Relaxed surfaces of OTi3Cu16 (P-3)

Miller indices refer to the conventional cell with roughly a = 5.1 Å, c = 21.2 Å. A slab's termination, or an adsorbate's site, needn't be the most stable one. Unless it was free, the lattice is the bulk crystal's, which may come from another functional.

A (0001) slab (32 Cu, 2 O and 6 Ti atoms), relaxed in RPBE with the first 20 atoms held:
40
Lattice="5.2026 0 0 -2.6013 4.5056 0 0 0 34.377" pbc="T T F"
Cu 0 1.502 6.134
Cu 2.601 1.502 6.133
Cu -1.301 3.754 6.134
Cu 1.3 3.755 6.134
Cu 0 0 8.229
Cu 2.602 0 8.229
Cu -1.301 2.253 8.229
Cu 1.301 2.252 8.229
Cu 1.301 0.75 10.334
Cu 3.903 0.751 10.334
Cu 0 3.004 10.333
Cu 2.601 3.004 10.334
Cu 0 1.501 12.453
Cu 2.601 1.502 12.453
Cu -1.301 3.754 12.453
Cu 1.301 3.755 12.453
Cu 0 0 14.574
Cu -1.296 2.248 14.568
Cu 1.303 2.259 14.568
Cu -0.007 4.504 14.568
Cu 3.878 0.724 16.681
Cu 1.289 0.785 16.681
Cu 0 3.004 16.679
Cu 2.637 2.996 16.681
Cu -0.149 1.504 18.812
Cu 1.373 3.624 18.812
Cu -1.224 3.883 18.812
Cu 2.601 1.502 18.889
Ti 3.427 0.04 21.096
Ti 0.923 1.518 21.096
Ti 3.454 2.947 21.096
O 0 3.004 22.238
O 2.601 1.502 22.364
Ti -0.853 1.549 23.51
Ti 1.686 2.992 23.51
Ti -0.833 4.47 23.51
Cu 0 3.004 25.616
Cu 3.836 0.626 25.763
Cu 1.226 0.871 25.763
Cu 2.743 3.009 25.763

A (0001) slab with H added as an adsorbate (96 Cu, 1 H, 6 O and 18 Ti atoms), relaxed in RPBE with the first 60 atoms held:
121
Lattice="0 9.0112 0 -7.8039 4.5056 0 0 0 34.377" pbc="T T F"
Cu -2.459 3.009 6.113
Cu -3.969 5.131 6.113
Cu -6.579 5.377 6.113
Cu -1.376 5.377 6.113
Cu -5.06 7.514 6.113
Cu -6.57 9.636 6.113
Cu -1.367 9.636 6.113
Cu -3.978 9.883 6.113
Cu -7.662 12.02 6.113
Cu -5.203 3.004 6.259
Cu 0 3.004 6.259
Cu -2.601 7.509 6.259
Ti -0.852 1.55 8.366
Ti -3.518 2.993 8.366
Ti -6.035 4.468 8.366
Ti -0.833 4.468 8.366
Ti -3.453 6.056 8.366
Ti -6.119 7.498 8.366
Ti -0.917 7.498 8.366
Ti -3.434 8.974 8.366
Ti -6.054 10.562 8.366
O -2.601 1.502 9.508
O -5.203 6.007 9.508
O 0 6.007 9.508
O -5.203 3.004 9.648
O 0 3.004 9.648
O -2.601 7.509 9.648
Ti -1.748 2.94 10.778
Ti -4.383 4.549 10.778
Ti -6.875 6.027 10.778
Ti -1.672 6.027 10.778
Ti -4.349 7.446 10.778
Ti -6.985 9.055 10.778
Ti -1.782 9.055 10.778
Ti -4.274 10.533 10.778
Ti -6.951 11.951 10.778
Cu -2.601 1.502 12.983
Cu -5.203 6.007 12.983
Cu 0 6.007 12.983
Cu -0.151 1.503 13.056
Cu -3.827 3.623 13.056
Cu -6.426 3.885 13.056
Cu -1.224 3.885 13.056
Cu -2.753 6.009 13.056
Cu -6.429 8.128 13.056
Cu -1.226 8.128 13.056
Cu -3.825 8.391 13.056
Cu -5.354 10.514 13.056
Cu -5.203 3.004 15.19
Cu -2.566 2.996 15.19
Cu 0 3.004 15.19
Cu -3.926 5.23 15.19
Cu -6.514 5.291 15.19
Cu -1.311 5.291 15.19
Cu -5.168 7.502 15.19
Cu -2.601 7.509 15.19
Cu -6.527 9.736 15.19
Cu -1.325 9.736 15.19
Cu -3.913 9.796 15.19
Cu -7.769 12.007 15.19
Cu -1.295 2.246 17.306
Cu -3.9 2.257 17.308
Cu -5.208 4.503 17.306
Cu -2.601 4.501 17.297
Cu -0.003 4.5 17.306
Cu -3.895 6.749 17.305
Cu -6.499 6.762 17.309
Cu -1.297 6.76 17.309
Cu -5.201 9.01 17.298
Cu -2.607 9.006 17.307
Cu -6.499 11.255 17.305
Cu -7.802 13.513 17.299
Cu -3.902 3.751 19.423
Cu -1.299 3.751 19.424
Cu -7.803 6 19.42
Cu -5.198 6.003 19.422
Cu -2.598 5.998 19.423
Cu -6.498 8.257 19.423
Cu -3.904 8.252 19.424
Cu -1.298 8.257 19.419
Cu -7.802 10.504 19.422
Cu -5.202 10.508 19.423
Cu -2.598 10.506 19.418
Cu -6.499 12.758 19.424
Cu -2.601 2.996 21.534
Cu -6.497 5.249 21.533
Cu -3.899 5.248 21.545
Cu -7.799 7.502 21.533
Cu -2.598 7.498 21.533
Cu -6.5 9.754 21.545
Cu -3.902 9.755 21.534
Cu -1.298 9.754 21.535
Cu -7.802 12.003 21.533
Cu -1.298 5.254 21.551
Cu -5.205 7.497 21.551
Cu -5.194 12.003 21.551
Cu -1.299 2.246 23.639
Cu -5.199 4.495 23.647
Cu -2.598 4.496 23.647
Cu -3.901 6.749 23.647
Cu -7.801 9.002 23.646
Cu -5.2 9 23.648
Cu -2.6 9 23.639
Cu -6.5 11.255 23.646
Cu -7.8 13.505 23.638
Cu -6.523 6.735 23.674
Cu -1.298 6.772 23.673
Cu -3.878 11.241 23.674
Cu -3.89 3.743 25.742
Cu -1.299 3.77 25.732
Cu -5.206 5.989 25.742
Cu -2.602 6.006 25.743
Cu -6.511 8.248 25.743
Cu -3.922 8.238 25.734
Cu -7.798 10.512 25.741
Cu -5.194 10.495 25.742
Cu -6.479 12.743 25.732
Cu -0.007 1.486 25.8
Cu -1.299 8.26 25.801
Cu -2.589 10.497 25.801
H -1.295 9.749 26.731

A (0001) slab with Cl added as an adsorbate (1 Cl, 96 Cu, 6 O and 18 Ti atoms), relaxed in RPBE with the first 60 atoms held:
121
Lattice="0 9.0112 0 -7.8039 4.5056 0 0 0 34.377" pbc="T T F"
Cu -2.601 1.502 6.133
Cu 0 1.502 6.134
Cu -6.503 3.754 6.134
Cu -3.902 3.755 6.134
Cu -1.301 3.754 6.134
Cu -5.203 6.007 6.133
Cu -2.601 6.007 6.134
Cu 0 6.007 6.133
Cu -6.503 8.261 6.134
Cu -3.902 8.26 6.134
Cu -1.301 8.261 6.134
Cu -5.202 10.513 6.134
Cu 0 0 8.229
Cu -3.902 2.252 8.229
Cu -1.301 2.253 8.229
Cu -5.202 4.506 8.229
Cu -2.601 4.506 8.229
Cu 0.001 4.506 8.229
Cu -6.503 6.758 8.229
Cu -3.903 6.759 8.229
Cu -1.301 6.758 8.229
Cu -5.203 9.011 8.229
Cu -2.601 9.011 8.229
Cu -6.504 11.264 8.229
Cu -1.3 0.751 10.334
Cu -5.203 3.004 10.333
Cu -2.602 3.004 10.334
Cu 0 3.004 10.333
Cu -6.503 5.256 10.334
Cu -3.901 5.257 10.334
Cu -1.301 5.256 10.334
Cu -5.203 7.51 10.334
Cu -2.601 7.509 10.333
Cu 0 7.51 10.334
Cu -6.503 9.762 10.334
Cu -3.902 9.761 10.334
Cu -2.601 1.502 12.453
Cu 0 1.501 12.453
Cu -6.504 3.754 12.453
Cu -3.902 3.755 12.453
Cu -1.301 3.754 12.453
Cu -5.203 6.007 12.453
Cu -2.601 6.007 12.453
Cu 0 6.007 12.453
Cu -6.503 8.261 12.453
Cu -3.903 8.26 12.453
Cu -1.301 8.261 12.453
Cu -5.202 10.513 12.453
Cu 0 0 14.574
Cu -1.296 2.248 14.568
Cu -3.9 2.259 14.568
Cu -5.209 4.504 14.568
Cu -2.601 4.506 14.574
Cu -0.007 4.504 14.568
Cu -6.501 6.765 14.568
Cu -3.898 6.753 14.568
Cu -1.298 6.765 14.568
Cu -5.203 9.011 14.574
Cu -2.608 9.01 14.568
Cu -6.499 11.259 14.568
Cu -5.196 3.004 16.68
Cu -2.568 3.002 16.696
Cu -3.933 5.228 16.674
Cu -6.511 5.286 16.683
Cu -1.308 5.287 16.683
Cu -7.797 7.51 16.679
Cu -5.17 7.507 16.696
Cu -2.594 7.51 16.678
Cu -6.534 9.734 16.676
Cu -1.333 9.733 16.672
Cu -3.91 9.793 16.683
Cu -7.77 12.013 16.696
Cu -0.151 1.491 18.766
Cu -6.4 3.875 18.822
Cu -1.196 3.876 18.822
Cu -2.75 5.998 18.768
Cu -3.797 8.38 18.818
Cu -5.35 10.5 18.772
Cu -2.608 1.521 18.905
Cu -3.827 3.65 18.856
Cu -5.208 6.025 18.904
Cu -0.004 6.028 18.908
Cu -6.431 8.153 18.858
Cu -1.226 8.155 18.854
Ti -1.879 3.058 21.113
Ti -4.459 4.608 21.128
Ti -6.975 6.155 21.063
Ti -1.772 6.157 21.068
Ti -4.486 7.558 21.108
Ti -7.057 9.117 21.131
Ti -1.863 9.109 21.126
Ti -4.37 10.673 21.071
Ti -7.092 12.075 21.114
O -2.73 1.632 22.349
O -5.274 3.091 22.283
O -0.068 3.09 22.28
O -0.139 6.143 22.344
O -5.347 6.151 22.345
O -2.681 7.589 22.277
Ti -0.953 1.573 23.412
Ti -6.196 4.592 23.376
Ti -0.98 4.584 23.399
Ti -3.59 6.087 23.418
Ti -3.614 9.088 23.378
Ti -6.192 10.635 23.44
Ti -3.611 3.044 23.728
Ti -1.055 7.532 23.753
Ti -6.218 7.573 23.757
Cu -0.984 3.078 25.578
Cu -7.486 5.349 25.593
Cu -4.865 5.312 25.601
Cu -2.274 5.33 25.563
Cu -3.613 7.587 25.57
Cu -7.483 9.819 25.591
Cu -2.266 9.79 25.566
Cu -4.862 9.858 25.563
Cu -6.199 12.083 25.627
Cu -3.508 3.052 26.192
Cu -1.02 7.56 26.216
Cu -6.167 7.662 26.222
Cl -6.173 4.563 27.635

A (0001) slab with Cl added as an adsorbate (1 Cl, 96 Cu, 6 O and 18 Ti atoms), relaxed in RPBE with the first 60 atoms held:
121
Lattice="0 9.0112 0 -7.8039 4.5056 0 0 0 34.377" pbc="T T F"
Cu -2.601 1.502 6.133
Cu 0 1.502 6.134
Cu -6.503 3.754 6.134
Cu -3.902 3.755 6.134
Cu -1.301 3.754 6.134
Cu -5.203 6.007 6.133
Cu -2.601 6.007 6.134
Cu 0 6.007 6.133
Cu -6.503 8.261 6.134
Cu -3.902 8.26 6.134
Cu -1.301 8.261 6.134
Cu -5.202 10.513 6.134
Cu 0 0 8.229
Cu -3.902 2.252 8.229
Cu -1.301 2.253 8.229
Cu -5.202 4.506 8.229
Cu -2.601 4.506 8.229
Cu 0.001 4.506 8.229
Cu -6.503 6.758 8.229
Cu -3.903 6.759 8.229
Cu -1.301 6.758 8.229
Cu -5.203 9.011 8.229
Cu -2.601 9.011 8.229
Cu -6.504 11.264 8.229
Cu -1.3 0.751 10.334
Cu -5.203 3.004 10.333
Cu -2.602 3.004 10.334
Cu 0 3.004 10.333
Cu -6.503 5.256 10.334
Cu -3.901 5.257 10.334
Cu -1.301 5.256 10.334
Cu -5.203 7.51 10.334
Cu -2.601 7.509 10.333
Cu 0 7.51 10.334
Cu -6.503 9.762 10.334
Cu -3.902 9.761 10.334
Cu -2.601 1.502 12.453
Cu 0 1.501 12.453
Cu -6.504 3.754 12.453
Cu -3.902 3.755 12.453
Cu -1.301 3.754 12.453
Cu -5.203 6.007 12.453
Cu -2.601 6.007 12.453
Cu 0 6.007 12.453
Cu -6.503 8.261 12.453
Cu -3.903 8.26 12.453
Cu -1.301 8.261 12.453
Cu -5.202 10.513 12.453
Cu 0 0 14.574
Cu -1.296 2.248 14.568
Cu -3.9 2.259 14.568
Cu -5.209 4.504 14.568
Cu -2.601 4.506 14.574
Cu -0.007 4.504 14.568
Cu -6.501 6.765 14.568
Cu -3.898 6.753 14.568
Cu -1.298 6.765 14.568
Cu -5.203 9.011 14.574
Cu -2.608 9.01 14.568
Cu -6.499 11.259 14.568
Cu -2.579 2.986 16.681
Cu -0.015 2.988 16.678
Cu -3.914 5.22 16.702
Cu -6.511 5.293 16.674
Cu -1.309 5.292 16.672
Cu -5.178 7.49 16.679
Cu -2.616 7.493 16.677
Cu -6.514 9.726 16.7
Cu -1.312 9.727 16.702
Cu -3.909 9.798 16.674
Cu -7.781 11.997 16.678
Cu -5.217 11.999 16.68
Cu -3.883 3.569 18.809
Cu -6.485 3.875 18.763
Cu -1.278 3.876 18.763
Cu -6.481 8.074 18.802
Cu -1.282 8.073 18.802
Cu -3.879 8.38 18.765
Cu -0.106 1.472 18.885
Cu -5.159 5.973 18.91
Cu -2.709 5.974 18.881
Cu -7.759 10.481 18.899
Cu -5.309 10.481 18.882
Cu -2.557 10.481 18.907
Ti -1.424 2.893 21.061
Ti -4.038 4.562 21.124
Ti -6.648 5.994 21.144
Ti -1.447 6.011 21.132
Ti -4.015 7.402 21.065
Ti -6.652 9.064 21.114
Ti -1.448 9.07 21.112
Ti -4.049 10.5 21.139
Ti -6.612 11.901 21.059
O -4.931 2.972 22.289
O -7.536 7.471 22.281
O -2.332 7.48 22.289
O -7.47 10.516 22.342
O -2.252 1.502 22.354
O -4.857 6.009 22.351
Ti -3.183 3.011 23.388
Ti -5.768 4.501 23.419
Ti -0.606 4.499 23.377
Ti -5.779 7.527 23.395
Ti -0.569 7.541 23.382
Ti -3.172 9.013 23.414
Ti -5.81 10.56 23.74
Ti -0.59 1.565 23.784
Ti -3.191 6.082 23.778
Cu -1.867 3.75 25.537
Cu -4.486 8.216 25.544
Cu -7.109 12.761 25.542
Cu -4.489 3.784 25.618
Cu -5.838 6.016 25.586
Cu -0.623 6.014 25.558
Cu -7.09 8.282 25.561
Cu -1.883 8.273 25.58
Cu -3.215 10.51 25.612
Cu -0.574 1.482 26.247
Cu -3.178 5.999 26.24
Cu -5.891 10.443 26.293
Cl -4.3 11.366 27.752
